Relaxed structures from a DFT study of Ru(CH2C(CH)CH2) adsorbed on Ru(10-15)

They can include metastable forms and reference structures, such as a clean host or a free molecule. Learned potentials proposed many of the starting structures, and made any amorphous part.

A slab (C4H5Ru81), relaxed in rev-vdW-DF2 with the first 40 atoms held:
90
Lattice="12.5651 0 0 -1.1695 10.7792 0 0 0 22.5" pbc="T T F"
Ru 6.883 0.747 6
Ru 6.591 3.442 6
Ru 6.299 6.136 6
Ru 6.006 8.831 6
Ru 0.308 0.034 6.134
Ru 0.016 2.728 6.134
Ru -0.276 5.423 6.134
Ru -0.569 8.118 6.134
Ru 4.544 1.856 6.804
Ru 4.252 4.551 6.804
Ru 3.96 7.246 6.804
Ru 3.667 9.941 6.804
Ru 10.535 1.143 6.937
Ru 10.242 3.838 6.937
Ru 9.95 6.533 6.937
Ru 9.657 9.227 6.937
Ru 2.498 0.271 7.607
Ru 2.205 2.966 7.607
Ru 1.913 5.661 7.607
Ru 1.621 8.355 7.607
Ru 8.196 2.252 7.741
Ru 7.903 4.947 7.741
Ru 7.611 7.642 7.741
Ru 7.318 10.337 7.741
Ru 0.159 1.381 8.411
Ru -0.134 4.075 8.411
Ru -0.426 6.77 8.411
Ru -0.718 9.465 8.411
Ru 6.149 0.667 8.544
Ru 5.857 3.362 8.544
Ru 5.564 6.057 8.544
Ru 5.272 8.752 8.544
Ru 10.385 2.49 9.214
Ru 10.092 5.185 9.214
Ru 9.8 7.88 9.214
Ru 9.508 10.574 9.214
Ru 3.81 1.777 9.348
Ru 3.518 4.471 9.348
Ru 3.225 7.166 9.348
Ru 2.933 9.861 9.348
Ru 8.34 0.908 10.026
Ru 8.056 3.6 10.008
Ru 7.755 6.291 10.002
Ru 7.463 8.992 10.012
Ru 1.759 0.19 10.125
Ru 1.477 2.889 10.114
Ru 1.185 5.577 10.113
Ru 0.888 8.275 10.128
Ru 6 2.026 10.799
Ru 5.707 4.708 10.799
Ru 5.416 7.41 10.804
Ru 5.113 10.098 10.775
Ru 11.977 1.298 10.93
Ru 11.673 3.992 10.941
Ru 11.393 6.685 10.926
Ru 11.105 9.383 10.937
Ru 3.888 0.439 11.627
Ru 3.333 5.812 11.633
Ru 3.027 8.498 11.631
Ru 9.629 2.408 11.741
Ru 3.636 3.127 11.653
Ru 9.336 5.112 11.734
Ru 9.061 7.738 11.757
Ru 8.774 10.554 11.766
Ru 1.598 1.564 12.332
Ru 1.273 4.226 12.328
Ru 1.025 6.897 12.326
Ru 0.701 9.619 12.332
Ru 7.564 0.844 12.491
Ru 7.259 3.515 12.471
Ru 6.975 6.175 12.466
Ru 6.721 8.925 12.616
Ru 11.898 2.635 13.086
Ru 11.608 5.37 13.087
Ru 11.269 8.036 13.108
Ru 10.975 10.723 13.111
Ru 5.277 1.975 13.227
Ru 5.021 4.628 13.226
Ru 4.374 10.046 13.191
Ru 4.737 7.327 13.262
Ru 9.134 9.118 13.826
C 6.032 10.108 14.365
H 7.733 0.275 14.664
C 6.596 8.922 14.951
C 5.725 7.728 15.107
H 6.263 6.867 15.53
C 7.952 8.974 15.527
H 4.816 7.946 15.702
H 8.196 9.93 16.025
H 8.239 8.104 16.135

A slab (C4H5Ru81), relaxed in rev-vdW-DF2 with the first 40 atoms held:
90
Lattice="12.5651 0 0 -1.1695 10.7792 0 0 0 22.5" pbc="T T F"
Ru 6.883 0.747 6
Ru 6.591 3.442 6
Ru 6.299 6.136 6
Ru 6.006 8.831 6
Ru 0.308 0.034 6.134
Ru 0.016 2.728 6.134
Ru -0.276 5.423 6.134
Ru -0.569 8.118 6.134
Ru 4.544 1.856 6.804
Ru 4.252 4.551 6.804
Ru 3.96 7.246 6.804
Ru 3.667 9.941 6.804
Ru 10.535 1.143 6.937
Ru 10.242 3.838 6.937
Ru 9.95 6.533 6.937
Ru 9.657 9.227 6.937
Ru 2.498 0.271 7.607
Ru 2.205 2.966 7.607
Ru 1.913 5.661 7.607
Ru 1.621 8.355 7.607
Ru 8.196 2.252 7.741
Ru 7.903 4.947 7.741
Ru 7.611 7.642 7.741
Ru 7.318 10.337 7.741
Ru 0.159 1.381 8.411
Ru -0.134 4.075 8.411
Ru -0.426 6.77 8.411
Ru -0.718 9.465 8.411
Ru 6.149 0.667 8.544
Ru 5.857 3.362 8.544
Ru 5.564 6.057 8.544
Ru 5.272 8.752 8.544
Ru 10.385 2.49 9.214
Ru 10.092 5.185 9.214
Ru 9.8 7.88 9.214
Ru 9.508 10.574 9.214
Ru 3.81 1.777 9.348
Ru 3.518 4.471 9.348
Ru 3.225 7.166 9.348
Ru 2.933 9.861 9.348
Ru 8.336 0.904 10.004
Ru 8.054 3.603 10.007
Ru 7.755 6.294 9.998
Ru 7.465 8.996 9.998
Ru 1.767 0.191 10.122
Ru 1.479 2.89 10.113
Ru 1.172 5.579 10.11
Ru 0.883 8.278 10.128
Ru 6 2.016 10.803
Ru 5.705 4.709 10.802
Ru 5.424 7.402 10.784
Ru 5.14 10.102 10.804
Ru 11.975 1.301 10.926
Ru 11.666 3.992 10.945
Ru 11.39 6.689 10.926
Ru 11.104 9.386 10.936
Ru 3.31 5.785 11.608
Ru 3.023 8.514 11.63
Ru 3.927 0.427 11.659
Ru 9.622 2.402 11.74
Ru 3.641 3.121 11.66
Ru 9.335 5.111 11.731
Ru 9.054 7.748 11.749
Ru 8.753 10.551 11.77
Ru 1.608 1.565 12.324
Ru 1.264 4.224 12.33
Ru 1.021 6.898 12.326
Ru 0.702 9.619 12.335
Ru 7.557 0.862 12.476
Ru 7.259 3.504 12.468
Ru 6.968 6.199 12.511
Ru 6.682 8.893 12.607
Ru 11.901 2.627 13.089
Ru 11.604 5.374 13.086
Ru 11.249 8.045 13.108
Ru 10.967 10.739 13.111
Ru 5.311 1.951 13.23
Ru 4.993 4.613 13.24
Ru 4.637 7.379 13.204
Ru 4.4 10.034 13.244
Ru 9.14 9.154 13.833
C 5.752 8.503 14.506
C 7.269 6.519 14.639
H 8.277 6.176 14.911
C 7.044 7.968 14.883
H 5.413 9.381 15.13
H 6.506 5.911 15.163
C 8.04 8.766 15.578
H 7.695 9.732 15.973
H 8.718 8.221 16.25

A slab (C4H5Ru81), relaxed in rev-vdW-DF2 with the first 40 atoms held:
90
Lattice="12.5651 0 0 -1.1695 10.7792 0 0 0 22.5" pbc="T T F"
Ru 6.883 0.747 6
Ru 6.591 3.442 6
Ru 6.299 6.136 6
Ru 6.006 8.831 6
Ru 0.308 0.034 6.134
Ru 0.016 2.728 6.134
Ru -0.276 5.423 6.134
Ru -0.569 8.118 6.134
Ru 4.544 1.856 6.804
Ru 4.252 4.551 6.804
Ru 3.96 7.246 6.804
Ru 3.667 9.941 6.804
Ru 10.535 1.143 6.937
Ru 10.242 3.838 6.937
Ru 9.95 6.533 6.937
Ru 9.657 9.227 6.937
Ru 2.498 0.271 7.607
Ru 2.205 2.966 7.607
Ru 1.913 5.661 7.607
Ru 1.621 8.355 7.607
Ru 8.196 2.252 7.741
Ru 7.903 4.947 7.741
Ru 7.611 7.642 7.741
Ru 7.318 10.337 7.741
Ru 0.159 1.381 8.411
Ru -0.134 4.075 8.411
Ru -0.426 6.77 8.411
Ru -0.718 9.465 8.411
Ru 6.149 0.667 8.544
Ru 5.857 3.362 8.544
Ru 5.564 6.057 8.544
Ru 5.272 8.752 8.544
Ru 10.385 2.49 9.214
Ru 10.092 5.185 9.214
Ru 9.8 7.88 9.214
Ru 9.508 10.574 9.214
Ru 3.81 1.777 9.348
Ru 3.518 4.471 9.348
Ru 3.225 7.166 9.348
Ru 2.933 9.861 9.348
Ru 8.342 0.912 10.013
Ru 8.056 3.6 10.008
Ru 7.751 6.286 10.002
Ru 7.464 8.986 10.018
Ru 1.763 0.189 10.123
Ru 1.48 2.89 10.118
Ru 1.188 5.582 10.114
Ru 0.886 8.278 10.13
Ru 5.999 2.017 10.804
Ru 5.71 4.708 10.806
Ru 5.416 7.405 10.787
Ru 5.13 10.097 10.795
Ru 11.974 1.3 10.938
Ru 11.675 3.991 10.944
Ru 11.39 6.691 10.938
Ru 11.105 9.388 10.921
Ru 3.636 3.119 11.649
Ru 3.35 5.815 11.644
Ru 3.044 8.512 11.647
Ru 3.921 0.424 11.652
Ru 9.628 2.41 11.738
Ru 9.339 5.107 11.731
Ru 9.071 7.717 11.719
Ru 8.76 10.559 11.718
Ru 1.602 1.559 12.323
Ru 1.279 4.233 12.324
Ru 1.007 6.914 12.335
Ru 0.692 9.611 12.338
Ru 7.551 0.821 12.486
Ru 7.261 3.518 12.473
Ru 6.966 6.21 12.478
Ru 6.656 8.917 12.555
Ru 11.914 2.666 13.093
Ru 11.622 5.338 13.098
Ru 11.303 8.046 13.137
Ru 10.914 10.738 13.143
Ru 5.315 1.944 13.236
Ru 5.023 4.629 13.236
Ru 4.737 7.332 13.231
Ru 4.434 10.024 13.236
Ru 8.869 9.232 13.839
C 10.432 8.182 14.94
C 11.227 10.57 15.277
H 9.971 7.318 15.444
H -0.291 10.278 15.419
C 10.261 9.499 15.54
H 12.162 0.742 15.776
C 8.917 9.736 15.967
H 8.595 10.749 16.223
H 8.358 8.923 16.442

A slab (C4H5Ru81), relaxed in rev-vdW-DF2 with the first 40 atoms held:
90
Lattice="12.5651 0 0 -1.1695 10.7792 0 0 0 22.5" pbc="T T F"
Ru 6.883 0.747 6
Ru 6.591 3.442 6
Ru 6.299 6.136 6
Ru 6.006 8.831 6
Ru 0.308 0.034 6.134
Ru 0.016 2.728 6.134
Ru -0.276 5.423 6.134
Ru -0.569 8.118 6.134
Ru 4.544 1.856 6.804
Ru 4.252 4.551 6.804
Ru 3.96 7.246 6.804
Ru 3.667 9.941 6.804
Ru 10.535 1.143 6.937
Ru 10.242 3.838 6.937
Ru 9.95 6.533 6.937
Ru 9.657 9.227 6.937
Ru 2.498 0.271 7.607
Ru 2.205 2.966 7.607
Ru 1.913 5.661 7.607
Ru 1.621 8.355 7.607
Ru 8.196 2.252 7.741
Ru 7.903 4.947 7.741
Ru 7.611 7.642 7.741
Ru 7.318 10.337 7.741
Ru 0.159 1.381 8.411
Ru -0.134 4.075 8.411
Ru -0.426 6.77 8.411
Ru -0.718 9.465 8.411
Ru 6.149 0.667 8.544
Ru 5.857 3.362 8.544
Ru 5.564 6.057 8.544
Ru 5.272 8.752 8.544
Ru 10.385 2.49 9.214
Ru 10.092 5.185 9.214
Ru 9.8 7.88 9.214
Ru 9.508 10.574 9.214
Ru 3.81 1.777 9.348
Ru 3.518 4.471 9.348
Ru 3.225 7.166 9.348
Ru 2.933 9.861 9.348
Ru 8.34 0.916 10.011
Ru 8.053 3.597 10.007
Ru 7.762 6.293 10.011
Ru 7.457 8.993 10.007
Ru 1.768 0.19 10.132
Ru 1.475 2.886 10.119
Ru 1.19 5.574 10.121
Ru 0.884 8.277 10.124
Ru 5.998 2.024 10.802
Ru 5.706 4.704 10.802
Ru 5.42 7.412 10.798
Ru 5.127 10.095 10.794
Ru 11.674 3.995 10.945
Ru 11.393 6.678 10.95
Ru 11.104 9.388 10.931
Ru 11.972 1.29 10.951
Ru 3.927 0.426 11.649
Ru 3.635 3.119 11.642
Ru 3.351 5.815 11.646
Ru 3.045 8.514 11.647
Ru 9.634 2.417 11.74
Ru 9.342 5.101 11.707
Ru 9.04 7.751 11.72
Ru 8.738 10.563 11.723
Ru 1.59 1.545 12.336
Ru 1.283 4.221 12.34
Ru 1.035 6.88 12.314
Ru 0.704 9.648 12.33
Ru 7.54 0.831 12.478
Ru 7.258 3.518 12.475
Ru 6.954 6.2 12.482
Ru 6.684 8.911 12.552
Ru 11.916 2.635 13.102
Ru 11.276 8.032 13.149
Ru 10.913 10.719 13.107
Ru 5.315 1.942 13.237
Ru 5.024 4.633 13.237
Ru 11.654 5.398 13.163
Ru 4.739 7.338 13.235
Ru 4.441 10.025 13.236
Ru 8.933 9.09 13.811
C 10.655 6.396 14.613
H 9.626 6.011 14.727
H 0.49 7.559 15.215
C -0.37 8.227 15.161
C 10.881 7.66 15.275
H -0.202 9.234 15.551
C 9.729 8.49 15.695
H 8.868 7.902 16.059
H 9.975 9.319 16.372

A slab (C4H5Ru81), relaxed in rev-vdW-DF2 with the first 40 atoms held:
90
Lattice="12.5651 0 0 -1.1695 10.7792 0 0 0 22.5" pbc="T T F"
Ru 6.883 0.747 6
Ru 6.591 3.442 6
Ru 6.299 6.136 6
Ru 6.006 8.831 6
Ru 0.308 0.034 6.134
Ru 0.016 2.728 6.134
Ru -0.276 5.423 6.134
Ru -0.569 8.118 6.134
Ru 4.544 1.856 6.804
Ru 4.252 4.551 6.804
Ru 3.96 7.246 6.804
Ru 3.667 9.941 6.804
Ru 10.535 1.143 6.937
Ru 10.242 3.838 6.937
Ru 9.95 6.533 6.937
Ru 9.657 9.227 6.937
Ru 2.498 0.271 7.607
Ru 2.205 2.966 7.607
Ru 1.913 5.661 7.607
Ru 1.621 8.355 7.607
Ru 8.196 2.252 7.741
Ru 7.903 4.947 7.741
Ru 7.611 7.642 7.741
Ru 7.318 10.337 7.741
Ru 0.159 1.381 8.411
Ru -0.134 4.075 8.411
Ru -0.426 6.77 8.411
Ru -0.718 9.465 8.411
Ru 6.149 0.667 8.544
Ru 5.857 3.362 8.544
Ru 5.564 6.057 8.544
Ru 5.272 8.752 8.544
Ru 10.385 2.49 9.214
Ru 10.092 5.185 9.214
Ru 9.8 7.88 9.214
Ru 9.508 10.574 9.214
Ru 3.81 1.777 9.348
Ru 3.518 4.471 9.348
Ru 3.225 7.166 9.348
Ru 2.933 9.861 9.348
Ru 8.34 0.904 10.001
Ru 8.055 3.599 10.005
Ru 7.752 6.288 10.008
Ru 7.458 8.993 10.006
Ru 1.766 0.19 10.121
Ru 1.479 2.89 10.109
Ru 1.183 5.576 10.115
Ru 0.886 8.276 10.126
Ru 6.002 2.016 10.799
Ru 5.704 4.705 10.792
Ru 5.422 7.411 10.781
Ru 5.127 10.094 10.8
Ru 11.978 1.301 10.93
Ru 11.67 3.993 10.941
Ru 11.39 6.691 10.933
Ru 11.102 9.389 10.938
Ru 3.329 5.816 11.633
Ru 3.034 8.509 11.638
Ru 3.925 0.42 11.653
Ru 9.623 2.396 11.744
Ru 3.628 3.121 11.654
Ru 9.342 5.111 11.723
Ru 9.063 7.726 11.753
Ru 8.768 10.568 11.763
Ru 1.609 1.561 12.323
Ru 1.269 4.225 12.328
Ru 1.017 6.899 12.329
Ru 0.697 9.619 12.337
Ru 7.538 0.844 12.473
Ru 7.261 3.494 12.462
Ru 6.956 6.175 12.509
Ru 6.656 8.914 12.588
Ru 11.897 2.638 13.089
Ru 11.606 5.365 13.091
Ru 11.255 8.059 13.111
Ru 10.999 10.737 13.111
Ru 5.308 1.936 13.223
Ru 4.983 4.583 13.227
Ru 4.393 10.059 13.232
Ru 4.621 7.309 13.261
Ru 9.026 9.139 13.76
C 7.427 6.227 14.636
C 7.23 8.76 14.643
H 8.515 6.326 14.705
C 6.657 7.437 14.872
H 7.05 5.336 15.157
C 5.284 7.336 15.315
H 6.84 9.552 15.305
H 4.995 6.401 15.811
H 4.859 8.229 15.79
